Relaxed surfaces of EuClI (Pmmn)

Miller indices refer to the conventional cell with roughly a = 4.7 Å, b = 5.5 Å, c = 9.3 Å. A slab's termination, or an adsorbate's site, needn't be the most stable one. Unless it was free, the lattice is the bulk crystal's, which may come from another functional.

A (001) slab (4 Cl, 4 Eu and 4 I atoms, net moment 28 μB), relaxed in r2SCAN+rVV10:
12
Lattice="4.6161 0 0 0 5.4781 0 0 0 31.8515" pbc="T T F"
I 3.462 1.37 7.685
Eu 1.154 1.37 9.775
Cl 1.154 4.109 10.737
Cl 3.462 1.37 11.747
Eu 3.462 4.109 12.702
I 1.154 4.109 14.783
I 3.462 1.37 17.069
Eu 1.154 1.37 19.15
Cl 1.154 4.109 20.105
Cl 3.462 1.37 21.115
Eu 3.462 4.109 22.076
I 1.154 4.109 24.167
